Relaxed structures from a DFT study of Ga on In's site at the coherent twin boundary on (111) in InP (F-43m); a rotation twin

They can include metastable forms, forms that only their symmetry keeps from distorting, and reference structures, such as a clean host or a free molecule. Many lattices were held, and may come from another functional. Learned potentials proposed many of the starting structures, and made any amorphous part.

A periodic cell with the fault and a point defect at one site (1 Ga, 119 In and 120 P atoms), relaxed in r2SCAN:
240
Lattice="12.6145 -7.283 0 0 14.566 0 0 0 34.3467" pbc="T T T"
P 0.001 0 2.397
P 6.308 -3.642 2.565
P 10.513 -3.644 2.564
P 4.203 0.001 2.564
P 8.41 -0.001 2.563
P 2.103 3.638 2.564
P 6.308 3.641 2.565
P 10.515 3.642 2.564
P 0.001 7.283 2.565
P 4.205 7.282 2.563
P 8.412 7.284 2.564
P 2.101 10.925 2.564
In 8.41 -4.856 3.422
In 2.079 -1.2 3.379
In 6.307 -1.214 3.419
In 10.513 -1.216 3.419
In 0.001 2.399 3.378
In 4.206 2.427 3.422
In 8.412 2.428 3.419
In 2.103 6.067 3.419
In 6.309 6.069 3.419
In 10.537 6.083 3.378
In 0.001 9.71 3.422
In 4.204 9.711 3.419
P 8.41 -4.856 5.995
P 2.09 -1.207 5.962
P 6.306 -1.212 5.993
P 10.512 -1.217 5.993
P 0.001 2.412 5.961
P 4.206 2.427 5.995
P 8.413 2.428 5.993
P 2.104 6.066 5.993
P 6.31 6.071 5.993
P 10.526 6.076 5.961
P 0.001 9.71 5.995
P 4.203 9.711 5.993
In 10.516 -6.071 6.849
In 4.194 -2.421 6.838
In 2.101 1.212 6.849
In 0.001 4.841 6.838
In 8.423 4.862 6.838
In 0.001 12.141 6.849
In 8.408 -2.428 6.856
In 6.309 1.216 6.856
In 10.515 1.211 6.856
In 4.208 4.855 6.856
In 2.102 8.494 6.856
In 6.307 8.499 6.856
P 10.514 -6.07 9.432
P 4.201 -2.425 9.425
P 8.409 -2.428 9.438
P 2.102 1.213 9.432
P 6.309 1.215 9.438
P 10.513 1.212 9.438
P 0.001 4.85 9.425
P 4.207 4.855 9.438
P 8.415 4.858 9.425
P 2.103 8.495 9.438
P 6.307 8.498 9.438
P 0.001 12.139 9.432
In 8.411 -4.856 10.293
In 2.102 -1.214 10.293
In 6.304 -1.215 10.291
In 10.515 -1.217 10.291
In 0.001 2.426 10.293
In 4.204 2.427 10.293
In 8.412 2.431 10.291
In 2.101 6.066 10.291
In 6.312 6.068 10.291
In 10.514 6.069 10.293
In 0.001 9.711 10.293
In 4.204 9.714 10.291
P 8.411 -4.856 12.869
P 2.103 -1.214 12.869
P 6.306 -1.214 12.867
P 10.514 -1.215 12.867
P 0 2.428 12.869
P 4.205 2.427 12.869
P 8.41 2.429 12.867
P 2.102 6.068 12.867
P 6.309 6.068 12.867
P 10.513 6.069 12.869
P 0.001 9.711 12.869
P 4.205 9.712 12.867
In 6.308 -3.642 13.728
In 10.513 -3.642 13.729
In 0 0 13.729
In 4.205 0 13.729
In 8.41 0 13.725
In 2.103 3.641 13.729
In 6.307 3.641 13.728
In 10.512 3.642 13.729
In 0 7.283 13.728
In 4.205 7.283 13.725
In 8.41 7.283 13.729
In 2.103 10.925 13.729
P 6.308 -3.641 16.305
P 10.512 -3.641 16.306
P 0 0 16.305
P 4.205 0 16.306
P 8.41 0 16.302
P 2.102 3.642 16.306
P 6.307 3.642 16.305
P 10.512 3.642 16.306
P 0 7.284 16.305
P 4.205 7.283 16.302
P 8.41 7.283 16.306
P 2.103 10.925 16.306
In 10.512 -6.069 17.165
In 4.205 -2.428 17.165
In 8.41 -2.427 17.165
In 2.102 1.214 17.165
In 6.308 1.214 17.165
In 10.511 1.214 17.165
In 0 4.856 17.165
In 4.205 4.856 17.165
In 8.409 4.855 17.165
In 2.103 8.497 17.165
In 6.307 8.497 17.165
In 0 12.139 17.166
P 10.512 -6.069 19.742
P 4.205 -2.427 19.742
P 8.41 -2.427 19.743
P 2.102 1.214 19.742
P 6.307 1.214 19.743
P 10.511 1.214 19.743
P 0 4.856 19.742
P 4.204 4.856 19.743
P 8.409 4.856 19.742
P 2.103 8.497 19.743
P 6.307 8.496 19.743
P 0 12.139 19.742
In 8.409 -4.855 20.601
In 2.102 -1.214 20.602
In 6.307 -1.214 20.604
In 10.513 -1.213 20.603
In 0 2.428 20.602
In 4.205 2.428 20.601
In 8.409 2.429 20.604
In 2.101 6.07 20.604
In 6.307 6.069 20.604
In 10.511 6.069 20.602
In 0 9.711 20.601
In 4.205 9.712 20.604
P 8.41 -4.856 23.177
P 2.103 -1.214 23.178
P 6.306 -1.215 23.18
P 10.514 -1.213 23.18
P 0 2.429 23.178
P 4.203 2.427 23.177
P 8.408 2.43 23.18
P 2.1 6.07 23.18
P 6.307 6.067 23.18
P 10.511 6.069 23.178
P 0 9.712 23.177
P 4.206 9.712 23.18
In 6.31 -3.643 24.047
In 10.511 -3.641 24.043
In -0.001 0 24.04
In 4.204 0.001 24.043
In 8.409 0 24.04
In 2.102 3.642 24.043
In 6.303 3.64 24.047
In 10.512 3.642 24.043
In -0.001 7.288 24.047
In 4.204 7.283 24.04
In 8.409 7.284 24.043
In 2.102 10.925 24.043
P 6.317 -3.647 26.632
P 10.512 -3.64 26.626
P 0 0 26.622
P 4.205 -0.001 26.627
P 8.409 0 26.622
P 2.101 3.643 26.627
P 6.297 3.636 26.632
P 10.51 3.642 26.627
P 0 7.295 26.632
P 4.205 7.283 26.622
P 8.409 7.282 26.626
P 2.104 10.925 26.627
In 8.42 -4.861 27.499
In 2.101 -1.213 27.481
In 6.309 -1.216 27.48
In 10.513 -1.21 27.48
In 0 2.427 27.481
In 4.194 2.422 27.499
In 8.406 2.427 27.481
In 2.101 6.073 27.48
In 6.305 6.067 27.481
In 10.513 6.07 27.481
In 0 9.723 27.499
In 4.208 9.71 27.48
P 8.432 -4.869 30.08
P 2.103 -1.214 30.056
P 6.312 -1.218 30.055
P 10.513 -1.207 30.055
P 0 2.429 30.056
P 4.182 2.414 30.08
P 8.404 2.425 30.055
P 2.102 6.075 30.055
P 6.302 6.065 30.055
P 10.511 6.068 30.056
P 0 9.737 30.08
P 4.21 9.708 30.055
In 4.207 -2.429 30.908
In 8.415 -2.432 30.914
In 6.301 1.211 30.914
In 10.513 1.221 30.914
In 0 4.858 30.908
In 4.199 4.851 30.914
In 8.407 4.854 30.908
In 2.102 8.504 30.914
In 6.314 8.494 30.914
In 10.539 -6.085 30.95
In 2.075 1.198 30.951
In 0 12.17 30.951
P 10.648 -6.148 33.539
P 4.209 -2.43 33.482
P 8.433 -2.445 33.489
P 1.967 1.135 33.54
P 6.282 1.202 33.489
P 10.516 1.242 33.489
P 4.182 4.838 33.489
P 0 4.859 33.482
P 8.406 4.853 33.482
P 2.099 8.525 33.489
P 6.334 8.485 33.489
P 0.001 12.295 33.539
In 10.539 -3.682 34.338
In 6.314 -3.646 34.337
Ga 0 0 34.339
In 4.158 -0.003 34.339
In 8.41 0 34.335
In 2.076 3.601 34.338
In 6.301 3.638 34.337
In 10.534 3.684 34.338
In 0 7.29 34.337
In 4.205 7.283 34.335
In 8.458 7.28 34.338
In 2.082 10.967 34.338
